Relaxed surfaces of HfSe2 (P-3m1)

Miller indices refer to the conventional cell with roughly a = 3.7 Å, c = 6.0 Å. A slab's termination, or an adsorbate's site, needn't be the most stable one. Unless it was free, the lattice is the bulk crystal's, which may come from another functional.

A (0001) slab (3 Hf and 6 Se atoms), relaxed in r2SCAN+rVV10:
9
Lattice="3.7517 0 0 -1.8759 3.2491 0 0 0 30.5315" pbc="T T F"
Se 1.876 1.083 7.497
Hf 0 0 9.053
Se 0 2.166 10.611
Se 1.876 1.083 13.708
Hf 0 0 15.266
Se 0 2.166 16.823
Se 1.876 1.083 19.921
Hf 0 0 21.478
Se 0 2.166 23.035
